Relaxed structures from a DFT study of Al(Me-amd)(C2H5)2 adsorbed on Al/Sc-terminated Al3Sc(111)

They can include metastable forms and reference structures, such as a clean host or a free molecule. Learned potentials proposed many of the starting structures, and made any amorphous part.

A slab (Al85C8H19N2Sc28), relaxed in rev-vdW-DF2 with the first 56 atoms held:
142
Lattice="15.3199 0 0 -7.66 13.2674 0 0 0 25" pbc="T T F"
Sc 0 0 6
Al 7.66 0 6
Al 2.736 0.948 6
Al 10.396 0.948 6
Sc 5.471 1.895 6
Al 13.131 1.895 6
Al 0.547 2.843 6
Al 8.207 2.843 6
Al 3.283 3.791 6
Sc 10.943 3.791 6
Al -1.641 4.738 6
Al 6.019 4.738 6
Sc 1.094 5.686 6
Al 8.754 5.686 6
Al -3.83 6.634 6
Al 3.83 6.634 6
Al -1.094 7.581 6
Sc 6.566 7.581 6
Al 1.641 8.529 6
Al 9.301 8.529 6
Sc -3.283 9.477 6
Al 4.377 9.477 6
Al -0.547 10.424 6
Al 7.113 10.424 6
Al -5.471 11.372 6
Sc 2.189 11.372 6
Al -2.736 12.32 6
Al 4.924 12.32 6
Al 6.019 0.316 8.364
Al 13.678 0.316 8.364
Al 1.094 1.264 8.364
Sc 8.754 1.264 8.364
Al 3.83 2.211 8.364
Al 11.49 2.211 8.364
Sc -1.094 3.159 8.364
Al 6.566 3.159 8.364
Al 1.641 4.107 8.364
Al 9.301 4.107 8.364
Sc 4.377 5.054 8.364
Al 12.037 5.054 8.364
Al -0.547 6.002 8.364
Al 7.113 6.002 8.364
Al 2.189 6.95 8.364
Sc 9.848 6.95 8.364
Al -2.736 7.897 8.364
Al 4.924 7.897 8.364
Sc 0 8.845 8.364
Al 7.66 8.845 8.364
Al -4.924 9.793 8.364
Al 2.736 9.793 8.364
Al -2.189 10.74 8.364
Sc 5.471 10.74 8.364
Al 0.547 11.688 8.364
Al 8.207 11.688 8.364
Sc -4.377 12.636 8.364
Al 3.283 12.636 8.364
Sc 12.036 0.64 10.712
Sc 2.189 2.526 10.717
Sc 7.659 4.417 10.715
Al 2.748 5.353 10.735
Sc -2.185 6.323 10.725
Al 3.82 11.075 10.729
Sc -1.094 12.003 10.73
Al 4.349 0.602 10.787
Al -0.548 1.608 10.77
Al 7.141 1.571 10.782
Al 9.821 2.506 10.773
Al 4.909 3.515 10.791
Al 12.612 3.481 10.763
Al -0.024 4.396 10.77
Al 10.381 5.413 10.777
Al 5.474 6.311 10.78
Al 0.54 7.295 10.77
Al 8.198 7.267 10.776
Al -4.381 8.19 10.753
Sc 3.298 8.216 10.761
Al -1.594 9.155 10.777
Al 1.084 10.097 10.788
Sc 8.756 10.117 10.761
Al -3.831 11.09 10.766
Al 6.562 12.017 10.773
Al -6.009 12.96 10.785
Al 1.622 12.98 10.771
Al 6.003 9.216 10.867
Sc 1.086 5.672 13.048
Sc 5.473 1.883 13.071
Sc 10.943 3.798 13.057
Al 3.788 6.453 13.083
Al 9.403 8.407 13.1
Sc -3.254 9.472 13.052
Sc 2.181 11.395 13.108
Al 4.917 12.335 13.066
Sc 15.298 0.028 13.171
Al 10.37 0.987 13.205
Al 13.124 1.963 13.166
Al 0.518 2.865 13.23
Al 5.992 4.694 13.246
Al 8.794 5.666 13.201
Sc 6.519 7.585 13.21
Al 1.625 8.538 13.21
Al 4.37 9.577 13.245
Al -5.373 11.447 13.167
Al 7.672 0.023 13.277
Al 2.751 0.945 13.254
Al 8.205 2.829 13.273
Al 3.279 3.759 13.28
Al -1.634 4.725 13.259
Al -3.815 6.625 13.28
Al -1.069 7.602 13.276
Al -0.535 10.409 13.283
Al 7.291 10.376 13.319
Al -2.726 12.324 13.288
N 5.234 8.786 14.791
C 6.626 8.976 15.064
H 0.375 0.523 15.335
N 7.099 10.349 15.355
H 6.959 6.862 15.487
Al 5.959 11.931 15.506
H 3.348 8.22 15.55
H 2.935 10.601 15.555
H 2.626 12.373 15.555
H 9.124 9.715 15.675
H 13.315 1.699 15.905
C 7.192 7.861 15.927
C 4.397 8.237 15.882
C 14.895 0.153 16.031
H 8.278 7.9 16.044
C 8.363 10.383 16.116
H -6.537 11.394 16.084
H 4.67 7.204 16.152
C 2.97 11.52 16.175
C 14.134 1.377 16.572
H -0.526 2.252 16.7
C 4.376 11.788 16.724
H 4.457 8.871 16.783
H -7.466 13.009 16.849
H 6.728 7.845 16.93
H 2.211 11.387 16.965
H 8.206 10.09 17.169
H 4.355 12.732 17.296
H 13.682 1.154 17.55
H 4.638 11.007 17.465

A slab (Al85C8H19N2Sc28), relaxed in rev-vdW-DF2 with the first 56 atoms held:
142
Lattice="15.3199 0 0 -7.66 13.2674 0 0 0 25" pbc="T T F"
Sc 0 0 6
Al 7.66 0 6
Al 2.736 0.948 6
Al 10.396 0.948 6
Sc 5.471 1.895 6
Al 13.131 1.895 6
Al 0.547 2.843 6
Al 8.207 2.843 6
Al 3.283 3.791 6
Sc 10.943 3.791 6
Al -1.641 4.738 6
Al 6.019 4.738 6
Sc 1.094 5.686 6
Al 8.754 5.686 6
Al -3.83 6.634 6
Al 3.83 6.634 6
Al -1.094 7.581 6
Sc 6.566 7.581 6
Al 1.641 8.529 6
Al 9.301 8.529 6
Sc -3.283 9.477 6
Al 4.377 9.477 6
Al -0.547 10.424 6
Al 7.113 10.424 6
Al -5.471 11.372 6
Sc 2.189 11.372 6
Al -2.736 12.32 6
Al 4.924 12.32 6
Al 6.019 0.316 8.364
Al 13.678 0.316 8.364
Al 1.094 1.264 8.364
Sc 8.754 1.264 8.364
Al 3.83 2.211 8.364
Al 11.49 2.211 8.364
Sc -1.094 3.159 8.364
Al 6.566 3.159 8.364
Al 1.641 4.107 8.364
Al 9.301 4.107 8.364
Sc 4.377 5.054 8.364
Al 12.037 5.054 8.364
Al -0.547 6.002 8.364
Al 7.113 6.002 8.364
Al 2.189 6.95 8.364
Sc 9.848 6.95 8.364
Al -2.736 7.897 8.364
Al 4.924 7.897 8.364
Sc 0 8.845 8.364
Al 7.66 8.845 8.364
Al -4.924 9.793 8.364
Al 2.736 9.793 8.364
Al -2.189 10.74 8.364
Sc 5.471 10.74 8.364
Al 0.547 11.688 8.364
Al 8.207 11.688 8.364
Sc -4.377 12.636 8.364
Al 3.283 12.636 8.364
Sc 12.04 0.636 10.726
Sc 2.195 2.52 10.712
Sc 7.663 4.426 10.724
Sc -2.195 6.317 10.703
Al 1.07 10.109 10.748
Sc 8.753 10.112 10.727
Sc -1.087 12.008 10.724
Al 4.362 0.603 10.781
Al -0.555 1.61 10.777
Al 7.149 1.58 10.777
Al 9.832 2.512 10.776
Al 4.918 3.508 10.777
Al 12.616 3.468 10.766
Al -0.013 4.408 10.805
Al 2.737 5.366 10.793
Al 10.387 5.397 10.771
Al 5.446 6.295 10.778
Al 0.529 7.267 10.804
Al 8.243 7.262 10.781
Al -4.395 8.201 10.775
Sc 3.252 8.22 10.81
Al -1.62 9.166 10.761
Al 6.005 9.19 10.775
Al -3.837 11.082 10.78
Al 3.863 11.057 10.756
Al 6.546 11.982 10.784
Al -5.981 12.942 10.779
Al 1.635 13 10.756
Sc 2.208 11.398 13.011
Sc 0.012 0.004 13.068
Sc 5.49 1.889 13.065
Sc 10.954 3.797 13.059
Al -1.09 7.601 13.13
Sc 6.583 7.586 13.069
Sc -3.277 9.477 13.08
Al 0.522 2.824 13.182
Al 3.342 3.778 13.191
Al -1.637 4.729 13.239
Sc 1.103 5.689 13.241
Al 3.907 6.559 13.173
Al 11.483 6.636 13.207
Al 4.432 9.543 13.207
Al -0.509 10.42 13.198
Al 7.691 0.025 13.253
Al 2.759 0.929 13.261
Al 10.387 0.958 13.263
Al 13.153 1.924 13.259
Al 8.227 2.83 13.261
Al 6.032 4.733 13.276
Al 8.781 5.709 13.264
Al 9.317 8.512 13.26
Al 7.11 10.439 13.269
Al -5.449 11.388 13.271
Al -2.735 12.318 13.264
Al 4.941 12.323 13.259
Al 1.623 8.576 13.471
N 1.893 8.351 15.447
N 1.293 6.101 15.602
Al -0.743 6.425 15.611
H -3.066 8.625 15.62
H 1.775 10.432 15.606
H 1.022 4.023 15.799
H -0.58 9.015 16.037
H 2.679 4.559 16.14
C 1.926 7.211 16.113
C 2.231 9.591 16.157
H 3.319 9.764 16.204
H -1.293 3.942 16.319
C 1.615 4.817 16.271
H -2.703 4.98 16.328
C -1.115 8.184 16.523
C -1.638 4.943 16.629
C -2.603 8.533 16.626
H -3.186 7.751 17.14
H -2.785 9.486 17.151
H 1.805 9.613 17.171
H 1.37 4.826 17.345
H 3.358 6.274 17.395
C 2.632 7.098 17.436
H -0.692 8.098 17.546
H 3.173 8.011 17.697
C -1.542 5.098 18.157
H 1.921 6.862 18.244
H -0.501 5.034 18.517
H -1.935 6.069 18.494
H -2.109 4.316 18.689

A slab (Al85C8H19N2Sc28), relaxed in rev-vdW-DF2 with the first 56 atoms held:
142
Lattice="15.3199 0 0 -7.66 13.2674 0 0 0 25" pbc="T T F"
Sc 0 0 6
Al 7.66 0 6
Al 2.736 0.948 6
Al 10.396 0.948 6
Sc 5.471 1.895 6
Al 13.131 1.895 6
Al 0.547 2.843 6
Al 8.207 2.843 6
Al 3.283 3.791 6
Sc 10.943 3.791 6
Al -1.641 4.738 6
Al 6.019 4.738 6
Sc 1.094 5.686 6
Al 8.754 5.686 6
Al -3.83 6.634 6
Al 3.83 6.634 6
Al -1.094 7.581 6
Sc 6.566 7.581 6
Al 1.641 8.529 6
Al 9.301 8.529 6
Sc -3.283 9.477 6
Al 4.377 9.477 6
Al -0.547 10.424 6
Al 7.113 10.424 6
Al -5.471 11.372 6
Sc 2.189 11.372 6
Al -2.736 12.32 6
Al 4.924 12.32 6
Al 6.019 0.316 8.364
Al 13.678 0.316 8.364
Al 1.094 1.264 8.364
Sc 8.754 1.264 8.364
Al 3.83 2.211 8.364
Al 11.49 2.211 8.364
Sc -1.094 3.159 8.364
Al 6.566 3.159 8.364
Al 1.641 4.107 8.364
Al 9.301 4.107 8.364
Sc 4.377 5.054 8.364
Al 12.037 5.054 8.364
Al -0.547 6.002 8.364
Al 7.113 6.002 8.364
Al 2.189 6.95 8.364
Sc 9.848 6.95 8.364
Al -2.736 7.897 8.364
Al 4.924 7.897 8.364
Sc 0 8.845 8.364
Al 7.66 8.845 8.364
Al -4.924 9.793 8.364
Al 2.736 9.793 8.364
Al -2.189 10.74 8.364
Sc 5.471 10.74 8.364
Al 0.547 11.688 8.364
Al 8.207 11.688 8.364
Sc -4.377 12.636 8.364
Al 3.283 12.636 8.364
Sc 12.045 0.64 10.712
Sc 2.194 2.53 10.725
Sc 7.662 4.426 10.726
Sc -2.186 6.316 10.722
Al 0.527 7.274 10.744
Sc 8.754 10.109 10.722
Sc -1.098 12.011 10.697
Al 4.36 0.614 10.773
Al -0.548 1.606 10.775
Al 7.145 1.582 10.763
Al 9.829 2.507 10.778
Al 4.915 3.507 10.78
Al 12.619 3.472 10.776
Al -0.023 4.383 10.759
Al 2.769 5.366 10.757
Al 10.389 5.4 10.779
Al 5.449 6.3 10.779
Al 8.242 7.262 10.781
Al -4.394 8.196 10.787
Sc 3.252 8.223 10.809
Al -1.626 9.152 10.762
Al 6.005 9.192 10.775
Al 1.077 10.118 10.808
Al -3.839 11.074 10.774
Al 3.833 11.064 10.797
Al 6.545 11.977 10.783
Al -5.977 12.945 10.783
Al 1.637 12.974 10.8
Sc 1.105 5.661 13.013
Sc 0.018 0.005 13.065
Sc 5.484 1.889 13.066
Sc 10.951 3.793 13.067
Sc 6.584 7.579 13.072
Sc -3.271 9.481 13.096
Al -0.545 10.419 13.122
Al 7.672 0.022 13.219
Al 10.385 0.984 13.184
Al 3.856 6.565 13.214
Al -1.052 7.573 13.186
Al 4.476 9.524 13.181
Sc 2.193 11.373 13.246
Al -2.741 12.328 13.188
Al 4.978 12.319 13.195
Al 2.756 0.927 13.266
Al 13.157 1.91 13.26
Al 0.538 2.848 13.263
Al 8.216 2.823 13.255
Al 3.304 3.788 13.267
Al -1.625 4.713 13.258
Al 6.014 4.734 13.273
Al 8.778 5.705 13.263
Al -3.832 6.637 13.255
Al 9.322 8.513 13.263
Al 7.128 10.434 13.273
Al -5.447 11.393 13.26
Al 1.597 8.503 13.472
H -2.484 9.295 15.393
N 1.892 8.618 15.452
H 1.015 6.726 15.596
N 2.173 10.931 15.61
Al 0.162 11.452 15.59
H 5.762 0.675 15.844
H 2.728 12.953 15.807
H 8.302 0.742 16.138
C 2.332 9.666 16.126
H 2.694 6.776 16.206
C 1.746 7.337 16.156
H -2.927 10.836 16.198
H 4.039 11.817 16.174
C -2.38 9.89 16.33
C 2.957 11.994 16.287
H -0.398 9.1 16.619
C -0.891 10.085 16.642
C 0.034 13.204 16.582
C 6.259 0.432 16.803
H -2.906 9.302 17.1
H 1.336 7.465 17.169
H -2.032 12.939 17.292
H 6.22 1.341 17.426
H 2.71 12.089 17.357
C 2.993 9.508 17.468
H 3.973 10.007 17.456
H 0.49 12.99 17.571
H 3.152 8.461 17.733
H -0.797 10.453 17.685
H 2.397 9.99 18.26

A slab (Al85C8H19N2Sc28), relaxed in rev-vdW-DF2 with the first 56 atoms held:
142
Lattice="15.3199 0 0 -7.66 13.2674 0 0 0 25" pbc="T T F"
Sc 0 0 6
Al 7.66 0 6
Al 2.736 0.948 6
Al 10.396 0.948 6
Sc 5.471 1.895 6
Al 13.131 1.895 6
Al 0.547 2.843 6
Al 8.207 2.843 6
Al 3.283 3.791 6
Sc 10.943 3.791 6
Al -1.641 4.738 6
Al 6.019 4.738 6
Sc 1.094 5.686 6
Al 8.754 5.686 6
Al -3.83 6.634 6
Al 3.83 6.634 6
Al -1.094 7.581 6
Sc 6.566 7.581 6
Al 1.641 8.529 6
Al 9.301 8.529 6
Sc -3.283 9.477 6
Al 4.377 9.477 6
Al -0.547 10.424 6
Al 7.113 10.424 6
Al -5.471 11.372 6
Sc 2.189 11.372 6
Al -2.736 12.32 6
Al 4.924 12.32 6
Al 6.019 0.316 8.364
Al 13.678 0.316 8.364
Al 1.094 1.264 8.364
Sc 8.754 1.264 8.364
Al 3.83 2.211 8.364
Al 11.49 2.211 8.364
Sc -1.094 3.159 8.364
Al 6.566 3.159 8.364
Al 1.641 4.107 8.364
Al 9.301 4.107 8.364
Sc 4.377 5.054 8.364
Al 12.037 5.054 8.364
Al -0.547 6.002 8.364
Al 7.113 6.002 8.364
Al 2.189 6.95 8.364
Sc 9.848 6.95 8.364
Al -2.736 7.897 8.364
Al 4.924 7.897 8.364
Sc 0 8.845 8.364
Al 7.66 8.845 8.364
Al -4.924 9.793 8.364
Al 2.736 9.793 8.364
Al -2.189 10.74 8.364
Sc 5.471 10.74 8.364
Al 0.547 11.688 8.364
Al 8.207 11.688 8.364
Sc -4.377 12.636 8.364
Al 3.283 12.636 8.364
Sc 12.045 0.64 10.711
Sc 2.194 2.53 10.726
Sc 7.662 4.426 10.726
Sc -2.186 6.316 10.723
Al 0.527 7.274 10.745
Sc 8.755 10.109 10.723
Sc -1.097 12.01 10.698
Al 4.36 0.613 10.774
Al -0.547 1.606 10.775
Al 7.145 1.582 10.764
Al 9.829 2.507 10.778
Al 4.916 3.507 10.78
Al 12.619 3.472 10.776
Al -0.023 4.384 10.759
Al 2.77 5.366 10.757
Al 10.39 5.399 10.779
Al 5.449 6.3 10.779
Al 8.242 7.262 10.781
Al -4.395 8.195 10.786
Sc 3.252 8.223 10.809
Al -1.625 9.152 10.762
Al 6.005 9.192 10.775
Al 1.077 10.118 10.808
Al -3.839 11.074 10.774
Al 3.833 11.064 10.796
Al 6.545 11.977 10.782
Al -5.977 12.945 10.783
Al 1.637 12.974 10.801
Sc 1.105 5.661 13.013
Sc 0.019 0.006 13.065
Sc 5.484 1.889 13.067
Sc 10.951 3.793 13.067
Sc 6.584 7.579 13.071
Sc -3.271 9.481 13.091
Al -0.545 10.419 13.128
Al 7.673 0.021 13.223
Al 10.385 0.984 13.184
Al 3.857 6.565 13.213
Al -1.054 7.575 13.191
Al 4.477 9.524 13.179
Sc 2.195 11.373 13.244
Al -2.74 12.328 13.192
Al 4.98 12.318 13.192
Al 2.756 0.927 13.267
Al 13.157 1.91 13.26
Al 0.538 2.849 13.263
Al 8.216 2.823 13.255
Al 3.304 3.789 13.267
Al -1.625 4.713 13.259
Al 6.015 4.734 13.273
Al 8.778 5.705 13.263
Al -3.831 6.638 13.257
Al 9.323 8.513 13.263
Al 7.129 10.434 13.273
Al -5.447 11.393 13.261
Al 1.598 8.503 13.471
H -2.512 9.365 15.417
N 1.899 8.615 15.45
H 1.018 6.724 15.595
N 2.188 10.928 15.607
Al 0.179 11.457 15.596
H 2.757 12.946 15.8
H 5.79 0.683 15.87
H 8.336 0.742 16.144
C 2.343 9.661 16.123
H 2.697 6.772 16.205
C 1.75 7.334 16.154
H 4.061 11.801 16.165
H -2.902 10.886 16.277
C 2.981 11.986 16.281
C -2.369 9.927 16.367
H -0.397 9.092 16.582
C -0.869 10.086 16.644
C 0.067 13.207 16.593
C 6.296 0.444 16.825
H -2.885 9.326 17.135
H 1.339 7.464 17.167
H -1.992 12.957 17.327
H 6.268 1.357 17.442
H 3.992 9.992 17.446
H 2.738 12.084 17.351
C 3.007 9.502 17.464
H 0.529 12.99 17.578
H 3.157 8.454 17.732
H -0.74 10.425 17.693
H 2.418 9.992 18.255
